Relaxed structures: I4/mcm Hf2Ge(211) on R-3m RbYS2(0001)

2 cells of Hf2Ge(211) on 6 of RbYS2(0001), with [01-1] along [1-210]; the film is strained by +0.3% and −4.2% in the plane and +1.2% along its normal. The learned potential PET-MAD placed the film on the substrate, for up to three pairs of terminations. DFT then relaxed up to 6 Å on each side of the interface, with the rest of the substrate held and the rest of the film rigid, and the same atoms of each slab alone.

The interface (20 Ge, 40 Hf, 18 Rb, 36 S and 18 Y atoms), relaxed in r2SCAN+rVV10:
132
Lattice="-8.095 0 0 -2.0237 -10.5157 0 0 0 50.4" pbc="T T F"
Rb -8.121 -7.026 6.575
Rb -2.05 -3.521 6.575
Rb -4.074 -0.015 6.575
S -6.083 -8.184 8.623
S -2.021 -8.174 8.648
S -8.107 -4.678 8.623
S -4.044 -4.669 8.648
S -6.068 -1.164 8.648
S -2.036 -1.173 8.623
Y -8.118 -9.359 10.124
Y -4.035 -9.341 10.081
Y -2.047 -5.854 10.124
Y -6.059 -5.836 10.081
Y -8.083 -2.33 10.081
Y -4.071 -2.348 10.124
S -6.06 -10.506 11.588
S -8.084 -7.001 11.588
S -4.064 -7.017 11.587
S -6.088 -3.512 11.587
S -2.012 -3.495 11.588
S -0.017 -0.007 11.587
Rb -6.071 -8.179 13.896
Rb -2.024 -8.179 13.896
Rb -8.095 -4.674 13.896
Rb -4.048 -4.674 13.896
Rb -6.071 -1.168 13.896
Rb -2.024 -1.168 13.896
S -8.095 -9.347 16.228
S -4.048 -9.347 16.228
S -6.071 -5.842 16.228
S -2.024 -5.842 16.228
S -8.095 -2.337 16.228
S -4.048 -2.337 16.228
Y -8.095 -7.01 17.705
Y -4.048 -7.01 17.705
Y -6.071 -3.505 17.705
Y -2.024 -3.505 17.705
Y -4.047 0 17.705
Y 0 0 17.705
S -6.071 -8.179 19.181
S -2.024 -8.179 19.181
S -8.095 -4.674 19.181
S -4.048 -4.674 19.181
S -6.071 -1.168 19.181
S -2.024 -1.168 19.181
Rb -8.095 -9.347 21.513
Rb -4.048 -9.347 21.513
Rb -6.071 -5.842 21.513
Rb -2.024 -5.842 21.513
Rb -8.095 -2.337 21.513
Rb -4.048 -2.337 21.513
S -2.021 -10.502 23.832
S -8.114 -7.013 23.832
S -4.035 -7.005 23.829
S -6.071 -3.493 23.829
S -2.031 -3.509 23.821
S -4.07 -0.003 23.823
Y -6.06 -8.169 25.298
Y -8.086 -4.658 25.31
Y -4.061 -4.678 25.326
Y -6.106 -1.172 25.342
Y -2.019 -1.155 25.3
Y -2.047 -8.183 25.357
S -6.067 -5.835 26.739
S -4.058 -2.326 26.741
S -4.069 -9.354 26.761
S -8.091 -9.33 26.783
S -2.014 -5.829 26.792
S -8.124 -2.337 26.78
Rb -7.98 -6.96 28.886
Rb -2.146 -3.479 28.904
Rb -4.067 -0.024 28.884
Ge -5.919 -8.196 31.842
Ge -4.909 -2.922 31.826
Hf -2.003 -5.99 32.401
Hf -0.976 -0.708 32.377
Hf -8.547 -8.939 32.639
Hf -7.538 -3.673 32.613
Hf -4.996 -5.497 32.731
Hf -3.972 -0.246 32.775
Hf -3.529 -8.361 33.1
Hf -2.507 -3.097 33.091
Ge -7.499 -6.431 33.154
Ge -6.481 -1.172 33.154
Ge -1.969 -10.076 34.632
Ge -0.955 -4.815 34.627
Hf -6.039 -8.124 34.818
Hf -5.023 -2.866 34.813
Hf -3.497 -5.759 35.183
Hf -2.476 -0.503 35.194
Hf -9.092 -7.514 35.294
Hf -8.075 -2.259 35.289
Hf -7.568 -10.419 35.619
Hf -6.554 -5.159 35.613
Ge -3.521 -8.471 35.908
Ge -2.508 -3.215 35.905
Ge -5.074 -6.888 37.197
Ge -4.063 -1.63 37.197
Hf -2.03 -10.2 37.439
Hf -1.018 -4.942 37.439
Hf -7.6 -7.814 37.766
Hf -6.588 -2.556 37.766
Hf -5.094 -9.601 37.919
Hf -4.082 -4.343 37.919
Hf -2.575 -7.219 38.245
Hf -1.563 -1.961 38.245
Ge -6.61 -5.272 38.485
Ge -5.598 -0.014 38.485
Ge -9.175 -8.952 39.777
Ge -8.163 -3.694 39.777
Hf -5.12 -6.992 40.064
Hf -4.109 -1.735 40.064
Hf -3.613 -9.89 40.383
Hf -2.601 -4.632 40.383
Hf -8.182 -6.411 40.504
Hf -7.17 -1.153 40.504
Hf -6.652 -9.277 40.844
Hf -5.641 -4.02 40.844
Ge -2.621 -7.343 41.054
Ge -1.609 -2.085 41.054
Ge -4.195 -5.732 42.528
Ge -3.183 -0.474 42.528
Hf -9.165 -9.087 42.594
Hf -8.153 -3.829 42.594
Hf -6.698 -6.676 42.928
Hf -5.686 -1.418 42.928
Hf -4.15 -8.508 43.035
Hf -3.138 -3.25 43.035
Hf -1.621 -6.159 43.32
Hf -0.609 -0.901 43.32
Ge -6.737 -9.286 43.836
Ge -5.725 -4.028 43.836

The strained slab of I4/mcm Hf2Ge(211) alone (20 Ge and 40 Hf atoms), relaxed in r2SCAN+rVV10:
60
Lattice="-8.095 0 0 -2.0237 -10.5157 0 0 0 25.6" pbc="T T F"
Ge -5.926 -8.177 6.796
Ge -4.914 -2.919 6.796
Hf -2 -5.974 7.333
Hf -0.988 -0.717 7.333
Hf -8.553 -8.931 7.579
Hf -7.541 -3.673 7.579
Hf -4.998 -5.494 7.702
Hf -3.987 -0.237 7.702
Hf -3.531 -8.352 8.061
Ge -7.499 -6.431 8.122
Hf -2.519 -3.094 8.06
Ge -6.487 -1.174 8.122
Ge -1.974 -10.075 9.585
Ge -0.963 -4.817 9.585
Hf -6.041 -8.126 9.78
Hf -5.029 -2.868 9.781
Hf -3.499 -5.76 10.144
Hf -2.487 -0.502 10.144
Hf -9.093 -7.516 10.25
Hf -8.081 -2.258 10.25
Hf -7.572 -10.418 10.578
Hf -6.561 -5.16 10.578
Ge -3.524 -8.474 10.866
Ge -2.512 -3.216 10.866
Ge -5.079 -6.889 12.157
Ge -4.067 -1.631 12.157
Hf -2.034 -10.2 12.399
Hf -1.023 -4.942 12.399
Hf -7.604 -7.815 12.725
Hf -6.593 -2.557 12.725
Hf -5.098 -9.602 12.879
Hf -4.086 -4.344 12.879
Hf -2.579 -7.22 13.204
Hf -1.567 -1.962 13.204
Ge -6.614 -5.272 13.445
Ge -5.602 -0.015 13.445
Ge -9.179 -8.953 14.737
Ge -8.167 -3.695 14.737
Hf -5.125 -6.993 15.023
Hf -4.113 -1.735 15.023
Hf -3.617 -9.89 15.342
Hf -2.605 -4.633 15.342
Hf -8.186 -6.412 15.463
Hf -7.174 -1.154 15.463
Hf -6.656 -9.278 15.803
Hf -5.645 -4.02 15.803
Ge -2.625 -7.344 16.014
Ge -1.613 -2.086 16.014
Ge -4.199 -5.733 17.487
Ge -3.188 -0.475 17.487
Hf -9.169 -9.088 17.553
Hf -8.157 -3.83 17.553
Hf -6.702 -6.677 17.888
Hf -5.69 -1.419 17.888
Hf -4.154 -8.508 17.994
Hf -3.142 -3.251 17.994
Hf -1.625 -6.16 18.279
Hf -0.613 -0.902 18.279
Ge -6.741 -9.286 18.795
Ge -5.729 -4.029 18.795
